Relaxed surfaces of KTl2LaS3 (P21/m)

Miller indices refer to the conventional cell with roughly a = 8.6 Å, b = 4.2 Å, c = 11.9 Å, beta = 87.0°. A slab's termination, or an adsorbate's site, needn't be the most stable one. Unless it was free, the lattice is the bulk crystal's, which may come from another functional.

A (001) slab (2 K, 2 La, 6 S and 4 Tl atoms), relaxed in r2SCAN+rVV10:
14
Lattice="4.2195 0 0 0 8.5544 0 0 0 24.9744" pbc="T T F"
Tl 3.165 6.968 7.862
Tl 3.165 2.977 8.122
S 1.055 4.941 8.098
S 3.165 7.15 10.795
K 1.055 0.9 10.937
La 1.055 5.225 10.916
S 3.165 3.229 11.101
S 1.055 5.091 13.873
K 3.165 7.42 14.038
La 3.165 3.096 14.059
S 1.055 1.17 14.18
S 3.165 3.38 16.877
Tl 1.055 5.343 16.852
Tl 1.055 1.352 17.113
